Relaxed structures from a DFT study of these cases:
- HfCl4 adsorbed on a full inhibitor layer of butylphosphonic acid (bound by BuPO3H2 + OH* → PC4H10O3* + H2O; 3.4 per nm²) on amorphous TiO2 with 4.1 OH per nm²
- the reaction [C4H10O3P]H* + HfCl4 → [C4H10O3P]HfCl3* + HCl at a full inhibitor layer of butylphosphonic acid (bound by BuPO3H2 + OH* → PC4H10O3* + H2O; 3.4 per nm²) on amorphous TiO2 with 4.1 OH per nm²
- the reaction O-H* + HfCl4 → O-HfCl3* + HCl at a full inhibitor layer of butylphosphonic acid (bound by BuPO3H2 + OH* → PC4H10O3* + H2O; 3.4 per nm²) on amorphous TiO2 with 4.1 OH per nm²
- HfCl4 adsorbed on a full inhibitor layer of butylphosphonic acid (bound by BuPO3H2 + OH* → PC4H10O3* + H2O; 3.4 per nm²), less one molecule per cell, on amorphous TiO2 with 4.1 OH per nm²
- the reaction [C4H10O3P]H* + HfCl4 → [C4H10O3P]HfCl3* + HCl at a full inhibitor layer of butylphosphonic acid (bound by BuPO3H2 + OH* → PC4H10O3* + H2O; 3.4 per nm²), less one molecule per cell, on amorphous TiO2 with 4.1 OH per nm²
- the reaction O-H* + HfCl4 → O-HfCl3* + HCl at a full inhibitor layer of butylphosphonic acid (bound by BuPO3H2 + OH* → PC4H10O3* + H2O; 3.4 per nm²), less one molecule per cell, on amorphous TiO2 with 4.1 OH per nm²

They can include metastable forms and reference structures, such as a clean host or a free molecule. Learned potentials proposed many of the starting structures, and made any amorphous part.

A slab (C16Cl4H42HfO83P4Ti36), relaxed in r2SCAN+rVV10 with the first 47 atoms held:
186
Lattice="13 0 0 -6.5 11.2583 0 0 0 30" pbc="T T F"
O 7.145 3.862 6
O -3.152 5.491 6.403
O 4.19 3.112 6.476
O 3.922 0.177 6.751
Ti 8.773 4.061 6.781
O -2.293 8.465 6.923
O 9.6 2.466 7.042
Ti 5.65 3.967 7.069
Ti -2.344 6.75 7.475
Ti 3.905 1.723 7.724
O 5.365 5.664 7.66
Ti -2.189 10.043 7.885
O -0.652 6.258 7.987
Ti 9.406 1.253 8.396
O 8.118 4.448 8.43
O 4.618 8.38 8.356
O 4.009 11.092 8.418
O 5.609 2.754 8.466
O 7.615 0.843 8.588
O 2.293 1.978 8.579
O -0.467 9.516 8.633
O -3.709 9.711 8.83
Ti 5.281 6.845 9.042
O 4.681 0.531 9.054
O -3.212 6.684 9.059
O 7.301 7.459 9.077
O 1.489 4.777 9.332
O 6.505 10.214 9.357
Ti 4.756 9.804 9.48
Ti 6.247 1.338 9.596
Ti 8.244 5.801 9.605
Ti 0.101 5.889 9.558
Ti -5.105 9.102 9.731
O 9.809 2.031 9.945
O 3.756 6.204 9.909
Ti 1.299 1.832 10.098
Ti 0.307 9.35 10.187
O 2.165 9.78 10.227
O -0.526 1.768 10.281
O 6.402 5.481 10.282
O 0.693 7.411 10.531
Ti 2.87 4.807 10.566
O -1.097 5.112 10.661
O 4.293 3.589 10.766
O 5.373 8.192 10.752
O -0.17 11.157 10.923
O 1.778 0.325 10.963
O 6.776 2.574 11.09
O 8.886 5.028 11.149
Ti 10.992 1.418 11.199
O 1.813 3.091 11.325
O -1.368 8.968 11.328
O 4.385 10.726 11.252
Ti 5.799 4.267 11.442
O -4.469 8.788 11.454
Ti -2.456 4.953 11.815
Ti 2.695 10.092 11.939
O 10.684 3.062 12.149
O 1.971 5.525 12.103
O 8.81 0.678 12.175
O 4.679 5.631 12.303
Ti 1.518 7.305 12.287
O 3.136 8.156 12.345
Ti -2.9 8.572 12.28
Ti 5.109 7.557 12.398
O 0.947 9.319 12.41
O -2.5 6.774 12.473
Ti 7.452 1.75 12.637
Ti -0.726 10.33 12.713
Ti 2.188 0.088 12.752
O -2.682 10.506 12.818
O 6.836 7.039 12.967
O 11.926 1.193 13.089
Ti 1.923 3.405 13.196
O 6.227 3.948 13.366
O 5.549 9.093 13.409
O 6.263 0.687 13.488
O 2.314 1.669 13.55
O -2.074 4.827 13.737
O -5.507 10.43 13.748
Ti -1.433 3.035 13.839
O 0.407 6.844 13.786
O 0.317 3.629 13.91
H 0.248 5.895 13.929
O -3.749 8.197 14.03
Ti 7.346 8.431 13.986
Ti 5.376 10.878 14.04
O 8.272 2.605 14.064
Ti 4.741 5.064 14.125
O -0.909 9.204 14.196
O 3.577 10.578 14.165
O 3.226 4.129 14.252
Ti -2.924 6.445 14.385
O 4.417 6.857 14.462
O 8.593 5.51 14.941
H 7.172 0.244 14.962
Ti 7.388 4.203 15.013
O 1.612 8.704 15.201
O 10.623 2.538 15.251
Ti -0.185 8.062 15.394
O 7.933 0.256 15.577
O 5.886 5.064 15.634
O -1.735 6.966 15.568
O 6.799 7.989 15.649
Ti 8.975 1.871 15.724
O 12.277 0.132 15.781
Ti 2.739 9.881 15.824
H 2.686 1.219 16.075
Ti 5.144 7.38 16.088
H 4.392 0.863 16.33
O 4.245 8.907 16.28
O 7.935 3.117 16.456
O -0.565 4.262 16.622
O 0.672 6.454 16.643
O 10.059 0.56 16.839
C 3.42 0.929 16.831
H 3.294 3.692 16.752
H 2.209 6.345 16.815
O 3.218 6.234 16.908
H 4.946 3.17 17.023
H -0.722 3.286 17.018
O -0.416 9.062 17.041
P 11.614 0.645 17.118
H -3.339 11.186 17.182
H 9.992 4.413 17.418
O -0.898 1.996 17.534
C 3.975 3.296 17.509
P -0.024 5.395 17.505
H -5.662 10.069 17.451
O 1.979 9.735 17.646
H 6.391 0.633 17.669
H 7.694 5.295 17.913
O 5.307 6.678 17.913
C 3.452 1.94 17.97
H -1.878 6.768 18.014
H 8.873 6.586 18.06
P 0.528 9.663 18.087
P 3.968 6.027 18.289
H 4.94 9.817 18.269
H 2.444 2.073 18.379
O 1.068 4.72 18.433
C -5.976 10.439 18.433
C 5.52 10.73 18.407
C 9.68 4.593 18.451
C 8.562 5.627 18.483
C 6.446 0.017 18.572
H 1.067 0.117 18.603
C -1.258 6.083 18.594
H -3.675 8.918 18.588
C 4.117 4.283 18.675
H 4.073 1.573 18.793
H 9.297 3.639 18.823
H -1.075 11.147 18.945
H 6.988 2.706 19.056
H 5.078 4.17 19.184
H 8.384 0.674 19.26
C -2.101 4.994 19.279
H -0.71 6.697 19.313
H 6.928 8.463 19.278
H 5.196 11.19 19.345
H 3.343 4.085 19.422
H 1.117 5.063 19.352
O 3.243 6.734 19.422
O 0.439 8.733 19.36
H -1.483 4.113 19.484
H 8.227 5.813 19.508
C 7.416 9.419 19.495
C 7.351 0.668 19.624
C -4.073 9.23 19.559
H -3.577 10.166 19.833
C 6.926 2.092 19.964
H 1.209 8.858 19.953
H 5.874 2.093 20.273
H -2.427 5.37 20.254
H -3.793 8.475 20.296
H 7.347 0.064 20.538
H 7.043 9.744 20.472
H 8.841 2.662 20.812
C 7.78 2.694 21.071
Cl 2.958 9.264 21.175
H 7.51 3.733 21.262
Cl 1.355 5.506 21.427
Cl 5.474 6.109 21.455
Hf 3.28 6.939 21.514
H 7.655 2.139 22.004
Cl 3.171 7.063 23.854

A slab (C16H42O83P4Ti36), relaxed in r2SCAN+rVV10 with the first 47 atoms held:
181
Lattice="13 0 0 -6.5 11.2583 0 0 0 30" pbc="T T F"
O 7.145 3.862 6
O -3.152 5.491 6.403
O 4.19 3.112 6.476
O 3.922 0.177 6.751
Ti 8.773 4.061 6.781
O -2.293 8.465 6.923
O 9.6 2.466 7.042
Ti 5.65 3.967 7.07
Ti -2.344 6.75 7.475
Ti 3.905 1.723 7.724
O 5.365 5.664 7.66
Ti -2.189 10.043 7.885
O -0.652 6.258 7.987
Ti 9.406 1.253 8.396
O 8.118 4.448 8.43
O 4.618 8.38 8.356
O 4.009 11.092 8.418
O 5.609 2.754 8.466
O 7.615 0.843 8.588
O 2.293 1.978 8.579
O -0.467 9.516 8.633
O -3.709 9.711 8.83
Ti 5.281 6.845 9.042
O 4.681 0.531 9.054
O -3.212 6.684 9.059
O 7.301 7.459 9.077
O 1.489 4.777 9.332
O 6.505 10.214 9.357
Ti 4.756 9.804 9.48
Ti 6.247 1.338 9.596
Ti 8.244 5.801 9.605
Ti 0.101 5.889 9.558
Ti -5.105 9.102 9.731
O 9.809 2.031 9.945
O 3.756 6.204 9.909
Ti 1.299 1.832 10.098
Ti 0.307 9.35 10.187
O 2.165 9.78 10.227
O -0.526 1.768 10.281
O 6.402 5.481 10.282
O 0.693 7.411 10.531
Ti 2.87 4.807 10.566
O -1.097 5.112 10.661
O 4.293 3.589 10.766
O 5.373 8.192 10.752
O -0.17 11.157 10.923
O 1.778 0.325 10.963
O 6.775 2.576 11.092
O 8.887 5.024 11.148
Ti 10.991 1.418 11.198
O 1.813 3.088 11.33
O -1.362 8.963 11.344
O 4.389 10.727 11.252
Ti 5.799 4.266 11.442
O -4.474 8.789 11.453
Ti -2.455 4.948 11.814
Ti 2.698 10.092 11.939
O 1.971 5.528 12.101
O 8.81 0.68 12.169
O 10.68 3.059 12.155
O 4.68 5.625 12.3
Ti 1.521 7.305 12.285
O 3.14 8.156 12.338
Ti -2.907 8.569 12.274
Ti 5.112 7.551 12.397
O 0.95 9.32 12.412
O -2.506 6.771 12.469
Ti 7.451 1.746 12.634
Ti -0.722 10.324 12.728
Ti 2.191 0.081 12.753
O -2.683 10.493 12.831
O 6.845 7.032 12.965
O 11.941 1.197 13.077
Ti 1.923 3.392 13.202
O 6.225 3.952 13.377
O 5.561 9.088 13.402
O 6.258 0.692 13.485
O 2.318 1.657 13.562
O -2.064 4.828 13.737
O -5.504 10.424 13.75
Ti -1.432 3.034 13.844
O 0.392 6.85 13.773
O 0.32 3.621 13.922
H 0.225 5.902 13.913
O -3.749 8.197 14.027
Ti 7.343 8.417 13.993
Ti 5.392 10.879 14.015
O 8.267 2.601 14.068
Ti 4.739 5.067 14.125
O 3.587 10.584 14.13
O 3.228 4.122 14.244
O -0.875 9.245 14.245
Ti -2.924 6.446 14.378
O 4.435 6.864 14.429
O 8.602 5.497 14.946
H 7.163 0.22 14.99
Ti 7.387 4.205 15.016
O 10.616 2.527 15.249
O 1.642 8.675 15.174
Ti -0.159 8.054 15.404
O 7.937 0.234 15.586
O 5.895 5.098 15.64
O -1.743 6.992 15.551
Ti 8.965 1.86 15.719
O 6.807 7.953 15.658
O 12.288 0.158 15.751
Ti 2.766 9.863 15.777
H 2.982 1.086 16.149
Ti 5.144 7.344 16.087
O 4.278 8.894 16.212
H 4.726 0.92 16.317
O 7.926 3.105 16.456
H 2.256 6.222 16.583
O 0.654 6.402 16.579
O -0.607 4.21 16.66
O 3.246 6.079 16.715
O 10.071 0.542 16.828
H 3.232 3.562 16.827
C 3.778 0.869 16.865
H 4.959 3.312 16.979
P 11.621 0.63 17.097
H -0.748 3.215 17.064
O -0.288 8.964 17.109
H -2.848 11.099 17.208
H -5.62 10.1 17.317
H 9.918 4.382 17.428
C 4.018 3.284 17.533
P -0.07 5.388 17.474
O -0.906 1.971 17.564
O 2.104 9.682 17.617
H 7.605 5.267 17.924
H 8.782 6.569 17.906
H -1.972 6.767 17.865
H 6.372 0.329 18.038
C 3.757 1.865 18.019
O 5.126 6.765 17.977
P 3.794 6.027 18.226
P 0.717 9.434 18.179
H 5.016 9.766 18.196
H -3.592 8.93 18.33
C -5.91 10.433 18.318
C 5.578 10.688 18.347
C 8.492 5.653 18.427
H 1.119 0.115 18.502
H 2.782 1.835 18.518
C 9.612 4.621 18.451
O 0.972 4.775 18.493
C -1.34 6.135 18.49
C 4.08 4.302 18.68
H 4.501 1.592 18.774
H 9.233 3.69 18.88
H 1.52 5.466 18.945
C 0.083 10.936 18.893
H 7.046 8.433 19.103
H 5.047 4.261 19.191
C -2.163 5.075 19.24
O 2.805 6.638 19.176
H -0.809 6.799 19.175
H 7.115 2.368 19.296
H 1.669 7.807 19.267
O 0.856 8.393 19.34
C -3.951 9.21 19.325
C 7.536 9.385 19.332
H 5.273 11.116 19.307
H 8.564 0.37 19.376
H 3.316 4.063 19.424
H 8.197 5.933 19.443
H -0.876 10.722 19.375
H -1.533 4.213 19.482
H -3.452 10.143 19.604
C 7.576 0.345 19.847
H -3.629 8.434 20.023
C 7.167 1.768 20.213
H -2.484 5.496 20.199
H 7.2 9.675 20.334
H 6.158 1.766 20.639
H 9.16 2.384 20.805
H 1.177 10.999 20.754
C 8.14 2.403 21.198
H 7.882 3.443 21.403
H 8.143 1.863 22.147

A slab (C16H42O83P4Ti36), relaxed in r2SCAN+rVV10 with the first 47 atoms held:
181
Lattice="13 0 0 -6.5 11.2583 0 0 0 30" pbc="T T F"
O 7.145 3.862 6
O -3.152 5.491 6.403
O 4.19 3.112 6.476
O 3.922 0.177 6.751
Ti 8.773 4.061 6.781
O -2.293 8.465 6.923
O 9.6 2.466 7.042
Ti 5.65 3.967 7.07
Ti -2.344 6.75 7.475
Ti 3.905 1.723 7.724
O 5.365 5.664 7.66
Ti -2.189 10.043 7.885
O -0.652 6.258 7.987
Ti 9.406 1.253 8.396
O 8.118 4.448 8.43
O 4.618 8.38 8.356
O 4.009 11.092 8.418
O 5.609 2.754 8.466
O 7.615 0.843 8.588
O 2.293 1.978 8.579
O -0.467 9.516 8.633
O -3.709 9.711 8.83
Ti 5.281 6.845 9.042
O 4.681 0.531 9.054
O -3.212 6.684 9.059
O 7.301 7.459 9.077
O 1.489 4.777 9.332
O 6.505 10.214 9.357
Ti 4.756 9.804 9.48
Ti 6.247 1.338 9.596
Ti 8.244 5.801 9.605
Ti 0.101 5.889 9.558
Ti -5.105 9.102 9.731
O 9.809 2.031 9.945
O 3.756 6.204 9.909
Ti 1.299 1.832 10.098
Ti 0.307 9.35 10.187
O 2.165 9.78 10.227
O -0.526 1.768 10.281
O 6.402 5.481 10.282
O 0.693 7.411 10.531
Ti 2.87 4.807 10.566
O -1.097 5.112 10.661
O 4.293 3.589 10.766
O 5.373 8.192 10.752
O -0.17 11.157 10.923
O 1.778 0.325 10.963
O 6.779 2.571 11.092
O 8.879 5.013 11.145
Ti 10.989 1.417 11.196
O 1.818 3.087 11.334
O -1.358 8.972 11.34
O 4.385 10.727 11.258
Ti 5.806 4.261 11.441
O -4.47 8.802 11.447
Ti -2.464 4.947 11.808
Ti 2.686 10.11 11.942
O 10.673 3.058 12.14
O 1.986 5.529 12.103
O 8.798 0.7 12.165
O 4.702 5.61 12.322
Ti 1.53 7.309 12.273
O 3.143 8.161 12.348
Ti -2.903 8.59 12.267
O -2.525 6.781 12.444
Ti 5.107 7.536 12.392
O 0.951 9.322 12.414
Ti 7.458 1.783 12.661
Ti -0.717 10.338 12.725
Ti 2.183 0.096 12.753
O -2.679 10.521 12.821
O 6.847 7.058 12.948
O 11.918 1.198 13.095
Ti 1.913 3.408 13.204
O 6.273 3.922 13.366
O 5.521 9.081 13.419
O 6.278 0.704 13.491
O 2.261 1.669 13.581
O -2.135 4.817 13.737
O 0.387 6.838 13.744
O -5.527 10.428 13.714
Ti -1.433 3.029 13.825
O 0.285 3.697 13.864
H 0.27 5.882 13.896
O -3.764 8.228 14.006
Ti 7.331 8.445 13.982
Ti 5.343 10.862 14.027
O 8.312 2.588 14.122
O 3.539 10.607 14.139
Ti 4.767 5.021 14.153
O -0.884 9.231 14.223
O 3.235 4.109 14.251
Ti -2.981 6.463 14.331
O 4.459 6.814 14.471
O 8.532 5.552 14.924
H 7.179 0.298 15.021
Ti 7.42 4.176 15.051
O 1.609 8.684 15.201
O 10.716 2.555 15.309
Ti -0.19 8.002 15.362
O -1.793 7.008 15.489
O 7.936 0.294 15.638
O 5.875 4.925 15.682
O 6.797 7.999 15.65
O 12.296 0.053 15.776
Ti 9.054 1.888 15.767
Ti 2.686 9.905 15.81
Ti 5.121 7.443 16.088
O 4.228 8.963 16.197
O 8.107 3.182 16.521
O 0.556 6.231 16.479
H 2.601 1.214 16.698
H -2.306 4.94 16.691
H 2.267 6.227 16.728
O 10.091 0.516 16.849
O 0.387 3.749 16.789
O 3.254 6.202 16.867
P 11.644 0.501 17.137
H -0.143 2.893 17.123
O -0.314 8.821 17.1
H 3.021 3.641 17.196
P -0.027 5.118 17.346
H 8.753 6.279 17.379
O -0.829 1.807 17.634
H 4.813 1.971 17.63
C -1.794 5.098 17.64
C 2.896 0.981 17.725
O 2.011 9.706 17.669
H -3.194 11.226 17.732
O 5.235 6.905 17.946
H -2.003 7.231 17.927
H 5.31 4.306 18.141
H 6.45 10.065 18.113
C 3.904 2.001 18.244
C 3.34 3.418 18.218
H -1.938 4.177 18.219
P 0.676 9.223 18.21
H 1.987 0.985 18.332
P 3.927 6.167 18.333
H 4.741 9.708 18.288
C -2.353 6.308 18.392
C 9.122 6.317 18.41
C 5.48 10.503 18.376
H -0.626 11.14 18.364
H -4.105 8.462 18.585
C 4.365 4.46 18.673
H 2.443 3.473 18.838
O 0.62 5.226 18.788
H 8.751 5.409 18.898
H 0.633 6.147 19.111
H 7.468 7.547 19.08
C 8.559 7.554 19.095
C -0.141 10.522 19.125
H 1.903 7.636 19.228
O 0.925 8.011 19.17
H 4.213 1.744 19.264
H 8.014 0.618 19.376
H -1.972 6.303 19.42
O 3.09 6.827 19.374
H 4.572 4.384 19.744
H -0.939 10.052 19.71
C 5.509 11.05 19.802
H -0.25 0.592 19.879
C 7.269 0.122 20.006
H 11.04 0.246 20.043
H -4.114 7.616 20.137
H 6.651 0.916 20.439
H 6.754 9.455 20.514
H 2.228 9.954 20.71
H 5.043 9.175 20.751
C 5.82 9.946 20.807
C 1.47 10.624 21.13
H 9.346 0.965 21.642
H 0.747 9.981 21.644
C 8.614 0.316 22.13
C 5.942 10.473 22.229
H -6.246 11.199 22.308
H 5.024 10.973 22.543
H 7.862 0.959 22.593
H 6.143 9.668 22.938
H 2.626 11.031 22.925

A slab (C16H42O83P4Ti36), relaxed in r2SCAN+rVV10 with the first 47 atoms held:
181
Lattice="13 0 0 -6.5 11.2583 0 0 0 30" pbc="T T F"
O 7.145 3.862 6
O -3.152 5.491 6.403
O 4.19 3.112 6.476
O 3.922 0.177 6.751
Ti 8.773 4.061 6.781
O -2.293 8.465 6.923
O 9.6 2.466 7.042
Ti 5.65 3.967 7.07
Ti -2.344 6.75 7.475
Ti 3.905 1.723 7.724
O 5.365 5.664 7.66
Ti -2.189 10.043 7.885
O -0.652 6.258 7.987
Ti 9.406 1.253 8.396
O 8.118 4.448 8.43
O 4.618 8.38 8.356
O 4.009 11.092 8.418
O 5.609 2.754 8.466
O 7.615 0.843 8.588
O 2.293 1.978 8.579
O -0.467 9.516 8.633
O -3.709 9.711 8.83
Ti 5.281 6.845 9.042
O 4.681 0.531 9.054
O -3.212 6.684 9.059
O 7.301 7.459 9.077
O 1.489 4.777 9.332
O 6.505 10.214 9.357
Ti 4.756 9.804 9.48
Ti 6.247 1.338 9.596
Ti 8.244 5.801 9.605
Ti 0.101 5.889 9.558
Ti -5.105 9.102 9.731
O 9.809 2.031 9.945
O 3.756 6.204 9.909
Ti 1.299 1.832 10.098
Ti 0.307 9.35 10.187
O 2.165 9.78 10.227
O -0.526 1.768 10.281
O 6.402 5.481 10.282
O 0.693 7.411 10.531
Ti 2.87 4.807 10.566
O -1.097 5.112 10.661
O 4.293 3.589 10.766
O 5.373 8.192 10.752
O -0.17 11.157 10.923
O 1.778 0.325 10.963
O 6.779 2.573 11.094
O 8.882 5.024 11.149
Ti 10.99 1.417 11.197
O 1.828 3.086 11.321
O -1.361 8.972 11.346
O 4.384 10.726 11.256
Ti 5.802 4.263 11.441
O -4.468 8.795 11.447
Ti -2.461 4.954 11.812
Ti 2.69 10.098 11.941
O 10.672 3.061 12.141
O 1.979 5.528 12.1
O 8.805 0.688 12.174
O 4.693 5.62 12.308
Ti 1.521 7.306 12.287
O 3.137 8.156 12.344
Ti -2.906 8.587 12.276
Ti 5.112 7.545 12.396
O 0.95 9.319 12.419
O -2.511 6.782 12.461
Ti 7.455 1.764 12.65
Ti -0.72 10.326 12.734
Ti 2.182 0.092 12.756
O -2.684 10.513 12.831
O 6.848 7.056 12.961
O 11.916 1.196 13.092
Ti 1.918 3.406 13.186
O 6.247 3.943 13.371
O 5.537 9.092 13.411
O 6.267 0.698 13.486
O 2.272 1.669 13.577
O -2.129 4.818 13.742
O -5.514 10.426 13.737
Ti -1.437 3.033 13.822
O 0.285 3.688 13.81
O 0.409 6.84 13.788
H 0.25 5.886 13.908
O -3.765 8.218 14.021
Ti 7.329 8.439 14.002
Ti 5.349 10.867 14.032
O 8.288 2.605 14.097
Ti 4.753 5.046 14.135
O 3.234 4.115 14.235
O -0.89 9.228 14.236
O 3.553 10.585 14.156
Ti -2.963 6.461 14.353
O 4.459 6.855 14.431
O 8.549 5.548 14.94
H 7.161 0.288 15.004
Ti 7.405 4.198 15.036
O 1.601 8.683 15.226
O 10.682 2.538 15.284
Ti -0.199 8.029 15.413
O -1.778 6.99 15.526
O 7.936 0.285 15.6
H 4.247 1.888 15.577
Ti 9.025 1.885 15.739
O 5.878 5.01 15.66
O 6.771 7.993 15.668
O 12.286 0.068 15.782
Ti 2.693 9.897 15.829
Ti 5.102 7.396 16.084
O 4.205 8.913 16.248
H 5.01 0.534 16.41
C 4.713 1.581 16.518
O 8.064 3.176 16.494
O 0.12 3.89 16.581
O 3.207 6.038 16.644
H 2.217 6.181 16.556
O 0.559 6.336 16.631
H 5.626 2.166 16.66
O 10.068 0.51 16.838
H 2.813 3.513 16.876
H -0.308 3.019 16.98
H -2.422 5.153 17.004
P 11.618 0.553 17.125
O -0.35 8.934 17.106
P -0.073 5.178 17.415
H 2.88 1.102 17.516
O -0.891 1.884 17.586
H -5.557 10.043 17.588
C 3.74 1.759 17.678
H 5.206 4.071 17.744
O 1.979 9.746 17.67
C 3.213 3.185 17.84
C -1.794 5.249 17.89
H 8.374 5.182 17.897
O 5.075 6.761 17.942
H 8.212 6.941 17.886
H 7.294 1.003 18.101
P 3.81 5.899 18.128
H -2.257 7.331 18.163
P 0.63 9.331 18.232
H 5.052 9.67 18.244
C 4.283 4.179 18.32
H -1.899 4.307 18.448
C 5.535 10.632 18.408
H 0.989 0.258 18.547
H 2.374 3.186 18.539
C 8.289 6.063 18.536
C -5.94 10.51 18.502
H 4.203 1.435 18.617
O 0.623 5.016 18.808
C -2.196 6.427 18.776
H -1.166 10.749 18.761
H 9.273 2.432 18.903
H -3.471 9.322 18.948
H 1.471 5.517 18.983
C 7.079 0.732 19.138
H 7.348 5.979 19.081
O 2.808 6.365 19.143
H 1.647 7.6 19.14
C -0.16 10.647 19.173
O 0.835 8.164 19.252
H 5.132 11.061 19.332
H 4.531 4.021 19.375
H 6.397 1.501 19.516
C -3.526 6.183 19.484
H -1.413 6.599 19.519
H 9.058 0.012 19.568
H 7.191 8.685 19.643
C -5.462 9.721 19.715
C -3.943 9.768 19.828
C 9.022 2.137 19.925
H -3.597 10.803 19.901
C 8.365 0.764 19.956
H 9.557 5.272 20.09
H -3.702 7.001 20.186
H -0.266 10.291 20.201
H 8.353 2.903 20.327
H 9.945 2.156 20.509
H 7.088 10.141 20.62
H -3.581 9.234 20.709
H 8.14 0.482 20.991

A slab (C16H42O83P4Ti36), relaxed in r2SCAN+rVV10 with the first 47 atoms held:
181
Lattice="13 0 0 -6.5 11.2583 0 0 0 30" pbc="T T F"
O 7.145 3.862 6
O -3.152 5.491 6.403
O 4.19 3.112 6.476
O 3.922 0.177 6.751
Ti 8.773 4.061 6.781
O -2.293 8.465 6.923
O 9.6 2.466 7.042
Ti 5.65 3.967 7.07
Ti -2.344 6.75 7.475
Ti 3.905 1.723 7.724
O 5.365 5.664 7.66
Ti -2.189 10.043 7.885
O -0.652 6.258 7.987
Ti 9.406 1.253 8.396
O 8.118 4.448 8.43
O 4.618 8.38 8.356
O 4.009 11.092 8.418
O 5.609 2.754 8.466
O 7.615 0.843 8.588
O 2.293 1.978 8.579
O -0.467 9.516 8.633
O -3.709 9.711 8.83
Ti 5.281 6.845 9.042
O 4.681 0.531 9.054
O -3.212 6.684 9.059
O 7.301 7.459 9.077
O 1.489 4.777 9.332
O 6.505 10.214 9.357
Ti 4.756 9.804 9.48
Ti 6.247 1.338 9.596
Ti 8.244 5.801 9.605
Ti 0.101 5.889 9.558
Ti -5.105 9.102 9.731
O 9.809 2.031 9.945
O 3.756 6.204 9.909
Ti 1.299 1.832 10.098
Ti 0.307 9.35 10.187
O 2.165 9.78 10.227
O -0.526 1.768 10.281
O 6.402 5.481 10.282
O 0.693 7.411 10.531
Ti 2.87 4.807 10.566
O -1.097 5.112 10.661
O 4.293 3.589 10.766
O 5.373 8.192 10.752
O -0.17 11.157 10.923
O 1.778 0.325 10.963
O 6.778 2.57 11.096
O 8.88 5.016 11.146
Ti 10.989 1.418 11.197
O 1.821 3.088 11.327
O -1.366 8.973 11.337
O 4.383 10.73 11.256
Ti 5.805 4.26 11.44
O -4.465 8.801 11.445
Ti -2.463 4.95 11.81
Ti 2.687 10.106 11.943
O 10.671 3.058 12.145
O 1.981 5.528 12.102
O 8.796 0.699 12.168
O 4.698 5.611 12.312
Ti 1.523 7.308 12.285
O 3.137 8.159 12.346
Ti -2.904 8.592 12.277
Ti 5.108 7.539 12.395
O 0.947 9.323 12.411
O -2.524 6.781 12.452
Ti 7.455 1.778 12.663
Ti -0.723 10.337 12.72
Ti 2.173 0.089 12.755
O -2.686 10.524 12.822
O 6.847 7.055 12.956
O 11.922 1.198 13.099
Ti 1.909 3.407 13.193
O 6.259 3.928 13.374
O 5.527 9.082 13.421
O 6.275 0.699 13.494
O 2.251 1.667 13.574
O -2.134 4.818 13.739
O -5.526 10.421 13.732
Ti -1.438 3.031 13.83
O 0.282 3.694 13.847
O 0.398 6.83 13.772
H 0.234 5.878 13.893
O -3.774 8.22 14.017
Ti 7.32 8.432 14.007
Ti 5.357 10.865 14.033
O 8.294 2.595 14.125
Ti 4.759 5.024 14.139
O 3.547 10.602 14.123
O 3.236 4.099 14.239
O -0.909 9.22 14.203
Ti -2.98 6.46 14.339
O 4.459 6.826 14.437
O 8.537 5.54 14.938
H 7.176 0.293 15.011
Ti 7.406 4.182 15.059
O 1.595 8.689 15.164
O 10.691 2.556 15.304
Ti -0.204 8.03 15.38
O -1.787 7.003 15.493
O 7.931 0.285 15.631
O 5.864 4.971 15.679
O 6.772 7.962 15.67
O 12.295 0.058 15.785
Ti 9.037 1.887 15.768
Ti 2.694 9.892 15.776
Ti 5.093 7.393 16.085
O 4.218 8.923 16.168
H 2.424 1.194 16.274
O 8.072 3.174 16.527
H 2.187 6.225 16.57
O 0.521 6.349 16.619
O 0.19 3.895 16.704
O 3.177 6.103 16.683
O 10.082 0.517 16.835
H -2.389 5.036 16.834
H 2.83 3.593 16.946
P 11.636 0.532 17.136
H -0.252 3.026 17.074
O -0.346 8.959 17.061
H 4.649 1.923 17.194
H -3.319 11.148 17.194
C 2.753 0.893 17.271
P -0.113 5.221 17.442
H 8.687 6.421 17.416
O -0.856 1.846 17.622
O 2.036 9.663 17.621
C 3.758 1.888 17.836
C -1.871 5.25 17.771
H 1.864 0.839 17.905
C 3.18 3.294 17.937
H 5.155 4.185 17.904
H -2.077 7.393 17.943
H 6.055 0.219 17.977
O 5.032 6.849 17.974
H 4.989 9.619 18.096
P 3.746 6.02 18.185
P 0.633 9.427 18.156
C 4.212 4.308 18.446
H -2.014 4.362 18.401
C 9.04 6.499 18.45
H 6.539 10.396 18.401
C 5.455 10.557 18.392
C -2.433 6.497 18.454
H -4.209 8.647 18.546
H 2.3 3.286 18.586
H 4.103 1.561 18.823
C -0.038 10.933 18.835
H 8.383 0.626 18.891
O 0.494 5.2 18.886
H 6.623 2.394 18.987
H 8.669 5.606 18.965
H 1.361 5.673 19.033
H 7.366 7.738 19.059
C 8.457 7.754 19.084
O 2.731 6.527 19.164
H 1.518 7.791 19.264
O 0.729 8.388 19.323
C 7.513 0.528 19.547
H 4.425 4.175 19.511
H -2.056 6.548 19.48
H -0.881 10.679 19.484
H 10.398 0.023 19.695
H 8.932 2.898 19.787
C 4.948 10.98 19.771
C 7.005 1.921 19.898
H 12 0.599 20.121
H -4.228 7.856 20.126
H 4.514 8.972 20.392
H 7.862 0.016 20.45
C 8.106 2.788 20.494
H 6.16 1.848 20.592
H 7.741 3.787 20.74
C 5.061 9.84 20.777
H 6.109 9.53 20.856
H 8.509 2.344 21.408
C 4.525 10.225 22.148
H 3.473 10.515 22.086
H 5.076 11.072 22.564
H 4.599 9.397 22.855
